Tetragonal AgTlSiSe4 from first principles

This crystal was modelled from AgInSiSe4 (I-4; itself a constructed crystal) by replacing In by Tl.

Method
Structure relaxed by r2SCAN in our DFT code. Relaxed separately: the hybrid HSE06 (VASP), PBEsol (our DFT code) and r2SCAN+SOC (our DFT code).

Computing times, on virtual CPUs of a shared AMD EPYC server
Method | k-points | One run
r2SCAN (our DFT code) | 7×7×7 | 1.7 min on 1 CPU
PBEsol (our DFT code) | 7×7×7 | 62 s on 1 CPU
MS1 (VASP) | 7×7×7 | not given
r2SCAN+SOC (our DFT code) | 7×7×7 | 95 s on 2 CPUs
RS-DDH (VASP) | 4×4×4 | not given
HSE06 (VASP) | 3×3×3 | not given
One run is the wall time to compute the 7-atom cell from scratch, at fixed geometry with those k-points, plus any analysis of its bands, orbitals and charges, which differs between methods. One run of RS-DDH (VASP) leaves out the run for its permittivity. Semilocal runs correct the energies, forces and stresses of HSE06 (VASP) for a coarse k-mesh, and a single run's time leaves them out.

The HSE06 k-mesh is coarse, which can put its gap about 0.05 eV off.

Properties
Property | Method and value
Band gap (eV) | r2SCAN gives 0.87, HSE06 gives 1.57, PBEsol gives 0.33, r2SCAN+SOC gives 0.88
Formation energy (eV/atom) | r2SCAN gives −0.376, HSE06 gives −0.383, PBEsol gives −0.280, r2SCAN+SOC gives −0.371
Volume per atom (Å³) | r2SCAN gives 26.51, HSE06 gives 26.66, PBEsol gives 25.22, r2SCAN+SOC gives 26.43
Bulk modulus (GPa) | PBEsol gives 33
Harmonic-mean electron mass (m_e) | r2SCAN gives 0.172, HSE06 gives 0.200, PBEsol gives 0.077, r2SCAN+SOC gives 0.173
Harmonic-mean hole mass (m_e) | PBEsol gives 0.20, r2SCAN+SOC gives 0.36
Shear modulus (GPa) | PBEsol gives 18

In r2SCAN the gap is direct; the valence edge is mainly Se p; the conduction edge is mainly Se p and Tl s.

Stability
At 0 K, r2SCAN finds no imaginary vibration at the zone centre.

Structure
data_AgTlSiSe4
_symmetry_space_group_name_H-M 'I-4'
_symmetry_Int_Tables_number 82
_cell_length_a 5.796
_cell_length_b 5.796
_cell_length_c 11.049
_cell_angle_alpha 90
_cell_angle_beta 90
_cell_angle_gamma 90
loop_
_atom_site_label
_atom_site_fract_x
_atom_site_fract_y
_atom_site_fract_z
Si1 0 0 0.5
Se1 0.1899 0.253 0.376
Ag1 0 0 0
Tl1 0.5 0 0.25

Tl has 4 Se at 2.71 Å; Si has 4 Se at 2.29 Å; Ag has 4 Se at 2.68 Å.